Relaxed structures from a DFT study of Zr on Al's site paired with one Al vacancy in Al3Zr (I4/mmm)

They can include metastable forms and reference structures, such as a clean host or a free molecule. Learned potentials proposed many of the starting structures, and made any amorphous part.

A periodic cell (Al148Zr51), relaxed in r2SCAN:
199
Lattice="-10.004 10.004 -8.6122 -10.004 10.004 8.6122 10.004 10.004 -8.6122" pbc="T T T"
Zr -0.05 19.976 -15.139
Al -2.01 22.005 -15.073
Al -2.047 17.994 -15.048
Al -2.012 16.002 -12.918
Al 2.001 15.988 -12.896
Al -4.019 18.006 -12.912
Al -0.023 18.005 -12.892
Al -2.016 20.016 -12.925
Al -4.008 22.02 -12.915
Al -4.009 16.001 -10.785
Al -0.001 16.011 -10.773
Al -4.009 20.016 -10.781
Zr -6.006 13.986 -10.664
Zr -1.995 14.013 -10.653
Zr -6.008 18.007 -10.655
Zr -6.013 22.035 -10.653
Zr 2.001 14.012 -10.648
Zr -2.01 18.008 -10.649
Al -3.962 10.049 -8.616
Al 7.964 10.049 -8.616
Al -9.948 11.927 -8.632
Al -6.057 11.927 -8.632
Al -1.974 12.009 -8.614
Al 2.001 12.009 -8.612
Al 5.977 12.009 -8.614
Al -8.003 13.976 -8.627
Al -4.012 13.976 -8.617
Al 0.002 14.014 -8.607
Al 4 14.014 -8.607
Al -6.007 15.991 -8.619
Al -2.01 16.004 -8.61
Al 2.001 16.011 -8.604
Al -8.003 18.005 -8.619
Al -4.012 18.011 -8.616
Al -0.007 18.011 -8.607
Al -6.007 20.019 -8.618
Al -2.012 20.012 -8.612
Al -8.003 22.025 -8.616
Al -4.01 22.026 -8.616
Al -9.986 24.052 -8.621
Al -6.02 24.052 -8.621
Al -8.003 26.216 -8.627
Zr -1.979 10.009 -6.565
Zr 2.001 10.009 -6.567
Zr 5.981 10.009 -6.565
Al -8.003 11.922 -6.579
Zr -9.998 13.982 -6.58
Zr -6.008 13.982 -6.58
Zr -2.003 14.006 -6.573
Zr 2.001 14.013 -6.566
Zr -9.996 18.005 -6.58
Zr -6.01 18.005 -6.58
Zr -2.016 18.007 -6.577
Zr -9.997 22.029 -6.578
Zr -6.009 22.029 -6.578
Zr -2.006 22.011 -6.575
Zr -10.015 26.026 -6.552
Zr -5.952 9.972 -6.527
Al -3.992 12.001 -6.461
Al -8.003 15.992 -6.455
Al -8.003 20.017 -6.454
Al -12.006 24.018 -6.452
Al -8.003 24.042 -6.459
Al -3.955 7.99 -6.436
Al 0.008 8.005 -6.448
Al 3.994 8.005 -6.448
Al 0.006 12.015 -6.434
Al 3.996 12.015 -6.434
Al -11.993 15.998 -6.446
Al -4.013 15.998 -6.446
Al -0.002 16.015 -6.421
Al -11.994 20.014 -6.449
Al -4.012 20.014 -6.449
Al -0.001 20.003 -6.418
Al -8.003 8.015 -6.221
Al -3.99 5.998 -4.306
Al 0.009 5.995 -4.306
Al 3.993 5.995 -4.305
Al -5.979 8.001 -4.28
Al -1.983 8.002 -4.3
Al 2.001 8.005 -4.303
Al -8.003 10.035 -4.28
Al -3.986 10.012 -4.313
Al 0.008 10.013 -4.302
Al 3.994 10.013 -4.302
Al -9.998 12.001 -4.318
Al -6.008 12.001 -4.318
Al -1.994 12.016 -4.303
Al 2.001 12.025 -4.297
Al -12.003 14 -4.31
Al -8.003 13.983 -4.325
Al -4.003 14 -4.31
Al 0.001 14.027 -4.296
Al 4.001 14.027 -4.296
Al -13.992 16.006 -4.308
Al -9.992 15.996 -4.315
Al -6.014 15.996 -4.315
Al -2.014 16.006 -4.308
Al 2.001 16.046 -4.281
Al -11.98 18.003 -4.32
Al -8.003 18.006 -4.315
Al -4.026 18.003 -4.32
Al -0.006 18.006 -4.3
Al -13.973 20.018 -4.313
Al -9.995 20.016 -4.315
Al -6.011 20.016 -4.315
Al -2.033 20.018 -4.312
Al -11.994 22.017 -4.315
Al -8.003 22.024 -4.319
Al -4.012 22.017 -4.315
Al -14.007 24.005 -4.309
Al -10.01 24.023 -4.312
Al -5.996 24.023 -4.312
Al -6.001 6.007 -2.16
Al -1.992 5.997 -2.173
Al 2.001 5.989 -2.176
Al -10.006 10.004 -2.162
Al -6 10.004 -2.162
Al -1.993 10.012 -2.169
Al 2.001 10.015 -2.171
Al -14.006 14.02 -2.162
Al -9.996 13.997 -2.18
Al -6.01 13.997 -2.18
Al -2 14.02 -2.161
Al 2.001 14.077 -2.154
Al -13.956 17.989 -2.193
Al -9.993 18.007 -2.176
Al -6.013 18.007 -2.176
Al -2.049 17.99 -2.193
Al -13.979 22.021 -2.16
Al -9.996 22.018 -2.177
Al -6.009 22.018 -2.177
Al -2.027 22.021 -2.16
Zr 0.004 3.982 -2.051
Zr -11.979 15.998 -2.053
Zr -4.026 15.998 -2.053
Zr -15.886 20.013 -2.113
Zr -11.98 20.011 -2.054
Zr -8.003 20.014 -2.052
Zr -4.026 20.011 -2.054
Zr -0.12 20.013 -2.113
Zr -4.007 4.009 -2.041
Zr -8.003 8.005 -2.025
Zr -3.991 8.004 -2.037
Zr 0.006 8.003 -2.043
Zr -12.008 12.007 -2.043
Zr -8.003 12.001 -2.034
Zr -3.998 12.007 -2.044
Zr 0.011 12.031 -2.041
Zr -15.991 16.043 -2.042
Zr -8.003 16.002 -2.049
Zr -0.015 16.043 -2.042
Zr -18.007 19.548 -0.148
Al -1.99 3.972 -0.004
Al -3.992 6 0.002
Al 0.005 5.987 -0.007
Al -5.995 8.007 0.005
Al -1.989 8.007 -0.003
Al -8.003 10.001 0.006
Al -3.99 10.008 0
Al 0.005 10.015 -0.006
Al -10.005 11.996 0.002
Al -6.001 11.996 0.002
Al -1.992 12.022 -0.004
Al -11.987 14.002 -0.002
Al -8.003 14.004 -0.001
Al -4.019 14.002 -0.002
Al -13.975 15.965 -0.008
Al -9.996 16.008 -0.004
Al -6.009 16.008 -0.004
Al -2.031 15.965 -0.008
Al -15.732 17.987 -0.01
Al -12.008 18.004 -0.005
Al -8.003 18.009 -0.006
Al -3.998 18.004 -0.005
Al -0.273 17.987 -0.009
Al -9.995 20.007 -0.003
Al -6.011 20.007 -0.003
Zr -3.999 4.002 2.039
Zr -8.003 8.008 2.045
Zr -3.986 8.003 2.035
Zr -8.003 11.999 2.037
Zr -3.996 12.007 2.037
Zr -11.983 15.999 2.046
Zr -8.003 16.008 2.038
Zr -4.023 15.999 2.046
Zr -15.994 16.022 2.06
Al -6 6.011 2.191
Al -6.001 9.999 2.194
Al -14.004 14.014 2.161
Al -9.996 13.998 2.18
Al -6.01 13.998 2.18
Al -5.996 8.001 4.312
Al -9.993 12 4.306
Al -6.013 12 4.306
Al -12.003 14.001 4.303
Al -8.003 13.991 4.31
Al -8.003 9.956 4.367
Al -8.003 11.905 6.506

A periodic cell (Al148Zr51), relaxed in r2SCAN:
199
Lattice="-10.004 10.004 -8.6122 -10.004 10.004 8.6122 10.004 10.004 -8.6122" pbc="T T T"
Zr -0.037 20.007 -15.189
Al -2.023 17.992 -15.052
Al -2.055 22.002 -15.116
Al -1.998 16.02 -12.92
Al 1.999 16.01 -12.927
Al -4.042 17.986 -12.92
Al 0.007 18.046 -12.901
Al -2.1 19.942 -12.913
Al -4.043 21.997 -12.935
Al -4.001 16.013 -10.781
Al -0.011 16.026 -10.801
Al -4.052 19.985 -10.759
Al -4.034 24.014 -10.759
Zr -1.996 14.012 -10.66
Zr 2 14.019 -10.662
Zr -6.022 17.996 -10.653
Zr -6.026 22.008 -10.656
Zr -2.143 21.959 -10.657
Zr -6.002 14.004 -10.649
Zr -2.01 18.027 -10.649
Zr -6.016 26.014 -10.646
Al -5.992 12.006 -8.625
Al -1.985 12.006 -8.618
Al 1.998 12.011 -8.617
Al 5.981 12.007 -8.616
Al -8.006 14.015 -8.616
Al -3.986 14.019 -8.623
Al 0.005 14.014 -8.622
Al 3.994 14.013 -8.619
Al -10.012 15.994 -8.593
Al -5.993 16.012 -8.616
Al -1.993 16.024 -8.623
Al 2.001 16.033 -8.621
Al -8.01 18.003 -8.606
Al -4.002 18.008 -8.619
Al 0.008 18.052 -8.614
Al -10.004 20.005 -8.608
Al -6.02 20.008 -8.61
Al -2.003 20.021 -8.601
Al -8.014 22.008 -8.609
Al -4.03 22.022 -8.587
Al -10.007 24.009 -8.608
Al -6.018 24.007 -8.608
Al -8.008 26.013 -8.601
Al -10.006 28.008 -8.606
Zr -5.962 10.006 -6.573
Zr -1.985 9.993 -6.575
Zr 1.992 9.999 -6.571
Zr 5.965 9.986 -6.587
Al -7.986 12 -6.576
Zr -5.966 14.026 -6.595
Zr -1.98 14.017 -6.582
Zr 2 14.014 -6.576
Zr 5.984 14.01 -6.566
Zr -10.003 17.996 -6.555
Zr -5.994 18.017 -6.58
Zr -1.988 18.023 -6.576
Zr -10.005 22.006 -6.565
Zr -6.01 22.01 -6.562
Zr -10.01 26.007 -6.574
Zr -5.997 26.003 -6.575
Al 0.006 7.987 -6.454
Al 3.985 7.99 -6.451
Al -3.96 12.016 -6.46
Zr -10.004 13.998 -6.518
Al -3.986 16.019 -6.462
Zr -2.014 22.004 -6.55
Al -3.986 7.986 -6.436
Al 0.006 12.007 -6.449
Al 3.987 12.005 -6.444
Al -12.009 16.001 -6.433
Al -7.985 16.011 -6.449
Al 0.008 16.019 -6.449
Al -12 20.003 -6.436
Al -8.007 20.004 -6.441
Al -4.007 20.01 -6.44
Al -12.006 24.008 -6.447
Al -8.008 24.012 -6.449
Al -8.001 8.032 -6.333
Al -10.286 11.903 -4.422
Al -7.851 13.95 -4.416
Al -4.005 6.01 -4.307
Al 0.001 5.994 -4.308
Al 3.987 5.991 -4.307
Al -6.006 8.029 -4.288
Al -1.984 7.991 -4.306
Al 1.991 7.992 -4.31
Al -3.982 9.979 -4.283
Al -0.003 9.998 -4.307
Al 3.98 9.991 -4.309
Al -1.993 12.006 -4.317
Al 1.992 12.003 -4.309
Al -5.79 12.052 -4.337
Al -12.065 13.999 -4.275
Al -3.966 14.035 -4.303
Al 0.004 14.009 -4.307
Al 3.98 14.008 -4.302
Al -14.02 16.013 -4.3
Al -9.977 16.012 -4.277
Al -5.964 16.02 -4.313
Al -1.988 16.02 -4.31
Al 1.997 16.012 -4.312
Al -12.001 18.002 -4.3
Al -7.988 18.009 -4.312
Al -3.997 18.016 -4.31
Al 0.002 18.014 -4.306
Al -14.004 20.003 -4.301
Al -10.002 20.008 -4.302
Al -5.998 20.01 -4.308
Al -2.001 20.01 -4.302
Al -12.003 22.008 -4.309
Al -8.004 22.012 -4.307
Al -4.002 22.01 -4.307
Al -14.004 24.011 -4.305
Al -10.005 24.012 -4.309
Al -6.002 24.011 -4.31
Zr -7.992 10.259 -4.204
Zr -9.763 13.714 -2.376
Al -5.992 6.011 -2.185
Al -2.002 6.002 -2.157
Al 1.993 5.996 -2.166
Al -1.992 9.999 -2.161
Al 1.989 9.999 -2.166
Al -2.001 14.016 -2.158
Al 1.989 14.007 -2.158
Al -13.996 17.995 -2.159
Al -9.996 18.003 -2.164
Al -5.991 18.015 -2.16
Al -2.011 18.002 -2.168
Al -14 22.006 -2.181
Al -10.002 22.013 -2.174
Al -6.005 22.012 -2.177
Al -6.025 10.086 -2.081
Al -9.959 10.176 -2.099
Al -6.155 13.856 -2.127
Zr -12.005 15.996 -2.059
Zr -7.942 16.055 -2.065
Zr -4.003 4.005 -2.039
Zr -0.003 3.998 -2.036
Zr -8.007 8.018 -2.035
Zr -3.985 8.005 -2.028
Zr -0.002 7.995 -2.037
Zr -3.962 12.021 -2.03
Zr -0.006 12.005 -2.045
Zr -4.021 15.988 -2.045
Zr 0 16.012 -2.038
Zr -16.002 20.002 -2.039
Zr -11.998 20.006 -2.041
Zr -8.003 20.011 -2.046
Zr -4.002 20.013 -2.041
Zr -0.005 20.005 -2.041
Al -9.968 15.913 -0.055
Al -0.003 2.006 -0.005
Al -1.998 4.008 0.014
Al -4.003 6.008 0.003
Al -6.008 8.036 -0.001
Al -1.997 7.999 0.008
Al -4.009 10.018 0.004
Al -7.999 10.082 -0.032
Al -9.985 12.019 -0.006
Al -6.042 12.002 -0.016
Al -1.997 12.01 0.011
Al -8.017 13.94 -0.02
Al -11.941 13.967 -0.045
Al -4.019 13.989 0.002
Al -13.994 15.983 -0.003
Al -6.015 15.977 0.001
Al -2.012 15.998 -0.003
Al -16.006 18.001 0.01
Al -11.979 17.985 -0.005
Al -8.014 18.001 0.007
Al -4.015 17.991 -0.008
Al -18.005 19.998 -0.01
Al -13.998 19.998 0.003
Al -10 20.01 -0.006
Al -6.013 20.006 -0.006
Al -2.008 20.002 0
Zr -4.008 8.012 2.038
Zr -11.989 15.986 2.03
Zr -4.016 15.989 2.038
Zr -8.003 8.008 2.054
Zr -7.994 11.991 2.089
Zr -3.994 12.002 2.057
Al -6.015 13.988 2.15
Zr -8.005 15.999 2.054
Al -6.008 6.011 2.172
Al -9.996 10.018 2.16
Al -6.005 10.01 2.165
Al -14.004 14.002 2.163
Al -9.994 13.985 2.157
Al -6.006 8.007 4.307
Al -8.001 10 4.313
Al -10.007 12 4.315
Al -5.997 12.001 4.313
Al -12.006 14.006 4.305
Al -8.002 13.999 4.311
Al -8.005 8.006 6.435
Al -12.008 12.006 6.445
Al -8.002 11.999 6.449

A periodic cell (Al148Zr51), relaxed in r2SCAN:
199
Lattice="-10.004 10.004 -8.6122 -10.004 10.004 8.6122 10.004 10.004 -8.6122" pbc="T T T"
Al -2.012 18.002 -15.073
Zr -0.056 20.023 -15.103
Al -2.033 22.026 -15.068
Al -2.003 16.007 -12.92
Al 2.001 16.013 -12.927
Al -4.007 17.999 -12.912
Al 0.008 18.001 -12.917
Al -2.019 20.002 -12.918
Al -4.013 22.011 -12.912
Al -4.008 15.997 -10.772
Al 0.002 16.006 -10.788
Al 3.999 16.006 -10.788
Al -4.009 20.001 -10.777
Al -0.001 20.006 -10.783
Zr -5.981 13.997 -10.692
Zr -1.99 14.01 -10.657
Zr 2.001 14.003 -10.653
Zr 5.992 14.01 -10.657
Zr -6.011 17.995 -10.65
Zr -2.006 18.002 -10.652
Zr -6.005 22.01 -10.653
Zr 2.001 18.002 -10.64
Zr -2.008 22.007 -10.647
Al 0.001 10.007 -8.613
Al 4.001 10.007 -8.613
Zr -8.004 10.247 -8.613
Al -5.855 12.05 -8.613
Al -2.011 12.009 -8.613
Al 2.001 12.002 -8.613
Al 6.013 12.009 -8.613
Al -4.018 14.027 -8.613
Al 0.002 14.001 -8.613
Al 4 14.001 -8.613
Al -9.938 15.943 -8.613
Al -6.068 15.943 -8.613
Al -1.998 16.003 -8.613
Al 2.001 16.001 -8.613
Al -8.003 18.013 -8.613
Al -4.021 17.976 -8.613
Al -0.005 18.007 -8.613
Al -6.004 20.002 -8.613
Al -2.019 20.001 -8.613
Al -8.003 22.006 -8.613
Al -4.011 22.006 -8.613
Al -9.999 24.018 -8.613
Al -6.007 24.018 -8.613
Al -8.003 26.047 -8.613
Al -9.976 28.055 -8.613
Zr -1.989 10.001 -6.567
Zr 2.001 10.002 -6.57
Zr 5.991 10.001 -6.567
Zr -1.99 14.01 -6.568
Zr 2.001 14.003 -6.572
Zr 5.992 14.01 -6.568
Zr -9.996 17.995 -6.575
Zr -6.011 17.995 -6.575
Zr -2.006 18.002 -6.574
Zr 2.001 18.002 -6.585
Zr -10.001 22.01 -6.572
Zr -6.005 22.01 -6.572
Zr -2.008 22.007 -6.578
Zr -10.006 26.012 -6.563
Al -8.003 8.047 -6.525
Al -3.991 7.998 -6.461
Zr -5.946 10.018 -6.491
Al -3.97 12.022 -6.456
Zr -10.025 13.997 -6.533
Zr -5.982 13.997 -6.533
Al -11.998 15.997 -6.453
Al -8.003 15.966 -6.485
Al -4.008 15.997 -6.454
Al 0.003 8 -6.43
Al 3.998 8 -6.43
Al 0.003 12.004 -6.441
Al 3.999 12.004 -6.441
Al 0.002 16.006 -6.437
Al 3.999 16.006 -6.437
Al -11.998 20.001 -6.449
Al -8.003 20.004 -6.448
Al -4.009 20.001 -6.449
Al -0.001 20.006 -6.442
Al -12.002 24.011 -6.436
Al -8.003 24.015 -6.441
Al -8.003 12.007 -6.286
Al -4 6.003 -4.307
Al -0.003 5.989 -4.298
Al 4.004 5.989 -4.298
Al -6.01 7.997 -4.305
Al -1.995 7.995 -4.3
Al 2.001 7.988 -4.293
Al -8.003 9.987 -4.273
Al -3.984 9.998 -4.306
Al 0.005 9.997 -4.301
Al 3.997 9.997 -4.301
Al -10.018 12.019 -4.283
Al -5.989 12.019 -4.283
Al -1.989 12.007 -4.3
Al 2.001 12.002 -4.301
Al -12.012 14.009 -4.31
Al -8.003 14.021 -4.308
Al -3.994 14.009 -4.31
Al 0.007 14.008 -4.304
Al 3.994 14.008 -4.304
Al -14.004 16.007 -4.306
Al -10.007 15.992 -4.315
Al -6 15.992 -4.316
Al -2.002 16.007 -4.306
Al 2.001 16.013 -4.299
Al -11.999 17.999 -4.313
Al -8.003 17.992 -4.32
Al -4.007 17.999 -4.313
Al 0.008 18.001 -4.308
Al -13.988 20.002 -4.307
Al -9.999 20.001 -4.312
Al -6.007 20.001 -4.312
Al -2.019 20.002 -4.307
Al -11.993 22.011 -4.314
Al -8.003 22.006 -4.312
Al -4.013 22.011 -4.313
Al -13.998 24.013 -4.303
Al -9.997 24.012 -4.309
Al -6.01 24.012 -4.309
Al -1.994 5.993 -2.16
Al -6.001 10.002 -2.171
Al -1.994 9.997 -2.164
Al 2.001 10 -2.165
Al -14.009 14.007 -2.177
Al -10.004 14.006 -2.17
Al -6.003 14.006 -2.17
Al -1.998 14.007 -2.177
Al 2.001 14.011 -2.172
Al -13.995 18.002 -2.152
Al -10.001 18.004 -2.183
Al -6.006 18.004 -2.183
Al -2.012 18.002 -2.152
Al -13.974 22.026 -2.158
Al -10.001 22.008 -2.173
Al -6.005 22.008 -2.173
Al -2.033 22.026 -2.158
Zr -0.021 3.993 -2.08
Al 2.001 5.962 -2.128
Zr -16.005 16.008 -2.05
Zr -0.002 16.008 -2.05
Zr -15.95 20.023 -2.122
Zr -0.056 20.023 -2.122
Zr -3.997 7.998 -2.039
Zr 0.008 7.991 -2.038
Zr -8.003 12.004 -2.017
Zr -3.994 12.003 -2.035
Zr 0.003 12.006 -2.041
Zr -12.005 16.006 -2.04
Zr -8.003 16.008 -2.032
Zr -4.001 16.006 -2.039
Zr -11.993 20.005 -2.047
Zr -8.003 20.007 -2.043
Zr -4.013 20.005 -2.047
Al -0.148 2.046 0
Al -1.984 4.023 0
Al -4.005 5.999 0
Al -5.997 8.002 0
Al -1.982 7.972 0
Al -8.003 10.001 0
Al -3.984 9.997 0
Al 0.002 9.998 -0.001
Al -10.012 12.002 -0.001
Al -5.994 12.002 -0.001
Al -1.992 12.002 0
Al -12.013 14.008 -0.001
Al -8.003 14.008 -0.001
Al -3.993 14.008 -0.001
Al -14.018 16.028 -0.001
Al -10.007 16.008 -0.001
Al -6 16.008 -0.001
Al -1.989 16.028 -0.001
Al -12.001 18.009 -0.001
Al -8.003 18.009 -0.001
Al -4.005 18.009 0
Al -16.034 18.051 -0.001
Al -14.007 20.004 -0.001
Al -1.999 20.004 -0.001
Zr -3.997 7.998 2.038
Zr -8.003 12.004 2.016
Zr -3.994 12.003 2.034
Zr -16.005 16.008 2.049
Zr -12.005 16.006 2.039
Zr -8.003 16.009 2.031
Zr -4.001 16.006 2.039
Al -6.001 10.002 2.17
Al -14.009 14.007 2.176
Al -10.004 14.006 2.168
Al -6.002 14.006 2.168
Al -6.01 7.997 4.304
Al -8.003 9.987 4.272
Al -10.018 12.019 4.282
Al -5.989 12.019 4.282
Al -12.012 14.009 4.309
Al -8.003 14.021 4.307
Al -8.003 12.007 6.285
Al -8.003 8.047 6.524

A periodic cell (Al148Zr51), relaxed in r2SCAN:
199
Lattice="-10.004 10.004 -8.6122 -10.004 10.004 8.6122 10.004 10.004 -8.6122" pbc="T T T"
Al -2.001 18.007 -15.09
Zr -0.025 19.982 -15.022
Al -2.008 16.005 -12.92
Al 2.002 16.013 -12.919
Al -4.003 18 -12.92
Al -0.024 17.991 -12.897
Al -2.017 19.985 -12.897
Al -3.995 22.01 -12.919
Al -4.021 15.988 -10.768
Al -0.002 16 -10.788
Al -4.008 20.006 -10.788
Al -0.012 19.996 -10.755
Zr -6.035 13.973 -10.66
Zr -2.002 14 -10.659
Zr 2.004 14 -10.655
Zr -6.008 18.006 -10.659
Zr -6.008 22.012 -10.655
Zr -2.018 17.989 -10.641
Zr 2.007 17.993 -10.634
Zr -2.015 22.015 -10.634
Al 0 10.007 -8.613
Al 8.138 10.093 -8.613
Zr -8.641 11.371 -8.613
Al -5.87 11.988 -8.613
Al -2.02 11.998 -8.613
Al 2.011 12.001 -8.613
Al 6.006 11.998 -8.613
Al -4.01 14.006 -8.613
Al -0.003 13.992 -8.613
Al 4.014 14 -8.613
Al -8.02 14.14 -8.613
Al -6.002 15.998 -8.613
Al -2.013 15.992 -8.613
Al 2.001 15.991 -8.613
Al -8.01 17.988 -8.613
Al -4.016 17.996 -8.613
Al -0.008 17.996 -8.613
Al -10.001 20.009 -8.613
Al -6.016 20.005 -8.613
Al -2.012 20 -8.613
Al -8.007 22.019 -8.613
Al -4.018 22.01 -8.613
Al -6.008 24.022 -8.613
Al -8.01 26.013 -8.613
Al -9.913 28.146 -8.613
Zr -6.041 10.037 -6.564
Zr -1.998 10.002 -6.566
Zr 2.005 10.003 -6.569
Zr 6.024 10.009 -6.576
Zr -9.971 13.967 -6.564
Zr -6.035 13.973 -6.566
Zr -2.002 14 -6.567
Zr 2.004 14 -6.571
Zr -10.006 18.011 -6.566
Zr -6.008 18.006 -6.567
Zr -2.018 17.989 -6.585
Zr 2.007 17.994 -6.592
Zr -10.005 22.013 -6.569
Zr -6.008 22.012 -6.571
Zr -2.015 22.015 -6.592
Zr -9.999 26.032 -6.576
Al -8.01 8.036 -6.457
Al -4.02 8.021 -6.46
Al -11.971 11.997 -6.458
Al -4.005 11.996 -6.459
Al -11.987 15.988 -6.46
Al -8.012 16.004 -6.46
Al -4.02 15.988 -6.458
Al -0.012 19.996 -6.471
Al 0 8.005 -6.44
Al 4.011 8.009 -6.45
Al 0.001 12.002 -6.446
Al 4.011 12.001 -6.445
Al -0.002 16 -6.439
Al -12.003 20.008 -6.439
Al -8.006 20.009 -6.445
Al -4.008 20.006 -6.439
Al -11.999 24.02 -6.45
Al -8.007 24.019 -6.446
Al -8.026 11.982 -5.974
Al -4.001 6.003 -4.307
Al -0.008 6.004 -4.298
Al 4.008 6.001 -4.301
Al -5.993 8.001 -4.306
Al -2.002 8.002 -4.307
Al 2.001 8.007 -4.307
Al -4 9.996 -4.315
Al 0.003 10.007 -4.307
Al 4.007 10.005 -4.308
Al -5.945 11.991 -4.264
Al -1.998 12.005 -4.306
Al 2.002 12.006 -4.307
Al -12.007 14.014 -4.306
Al -4.003 14.012 -4.313
Al 0.001 14.011 -4.306
Al 4.003 14.007 -4.307
Al -8.016 14.063 -4.264
Al -14.005 16.007 -4.307
Al -10.012 16.008 -4.315
Al -5.996 16.005 -4.313
Al -2.008 16.005 -4.306
Al 2.002 16.013 -4.306
Al -12.006 18.006 -4.307
Al -8.003 18.011 -4.306
Al -4.003 18 -4.306
Al -0.024 17.991 -4.329
Al -14.004 20 -4.299
Al -10.001 20.011 -4.307
Al -5.997 20.009 -4.306
Al -2.017 19.985 -4.329
Al -12.002 22.009 -4.307
Al -8.002 22.01 -4.307
Al -3.995 22.01 -4.307
Al -14.007 24.016 -4.301
Al -10.003 24.015 -4.308
Al -6.001 24.011 -4.307
Al -8.007 9.927 -4.231
Al -10.082 12.001 -4.232
Al -5.991 5.992 -2.169
Al -1.983 5.984 -2.154
Al 1.992 6 -2.154
Al -5.997 9.994 -2.152
Al -1.999 10.004 -2.175
Al 1.998 10.005 -2.169
Al -14.016 14.017 -2.169
Al -10.014 14.011 -2.153
Al -5.996 14.012 -2.16
Al -1.995 14.016 -2.164
Al 1.997 14.015 -2.168
Al -14.024 18.025 -2.154
Al -10.004 18.009 -2.174
Al -5.992 18.013 -2.164
Zr -0.025 19.982 -2.203
Al -14.009 22 -2.155
Al -10.003 22.006 -2.168
Al -5.993 22.005 -2.169
Zr 0.033 3.963 -2.05
Al -2.001 18.007 -2.136
Zr -16.045 20.041 -2.05
Zr -3.985 3.99 -2.043
Zr -3.991 7.994 -2.041
Zr -0.002 8.007 -2.048
Zr -8.002 12.006 -2.024
Zr -3.996 12.007 -2.039
Zr -0.001 12.009 -2.045
Zr -16.018 16.022 -2.043
Zr -12.014 16.017 -2.041
Zr -8.001 16.012 -2.039
Zr -3.998 16.01 -2.043
Zr 0.005 16.028 -2.038
Zr -12.002 20.006 -2.047
Zr -7.999 20.007 -2.045
Zr -3.98 20.013 -2.038
Al -1.943 3.93 -0.001
Al -3.962 5.979 -0.001
Al -0.022 5.982 -0.001
Al -5.986 7.982 -0.001
Al -1.992 7.998 -0.001
Al -8.005 9.999 -0.001
Al -3.991 9.999 -0.001
Al -10.009 12.003 -0.001
Al -5.997 12.007 -0.001
Al -1.994 12.007 -0.001
Al -12.026 14.022 -0.001
Al -8.001 14.011 -0.001
Al -3.986 14.016 -0.001
Al -0.002 14.018 -0.001
Al -14.029 16.046 -0.001
Al -10.009 16.017 -0.001
Al -5.992 16.022 -0.001
Al -1.985 16.037 -0.001
Al -12.011 18.016 -0.001
Al -8.001 18.013 -0.001
Al -3.971 18.023 -0.001
Al -16.078 18.066 -0.001
Al -14.026 19.985 -0.001
Al -5.99 20.006 -0.001
Zr -3.985 3.99 2.042
Zr -3.991 7.994 2.039
Zr -8.002 12.006 2.022
Zr -3.996 12.007 2.037
Zr -16.018 16.022 2.042
Zr -12.014 16.017 2.039
Zr -8.002 16.012 2.037
Zr -3.998 16.01 2.042
Al -5.991 5.992 2.167
Al -5.997 9.994 2.151
Al -14.016 14.017 2.167
Al -10.014 14.011 2.151
Al -5.996 14.012 2.158
Al -8.007 9.926 4.23
Al -10.082 12.001 4.23
Al -5.993 8.001 4.304
Al -5.945 11.991 4.262
Al -12.007 14.015 4.304
Al -8.017 14.063 4.263
Al -8.026 11.982 5.971
Al -8.01 8.036 6.456
Al -11.972 11.997 6.456
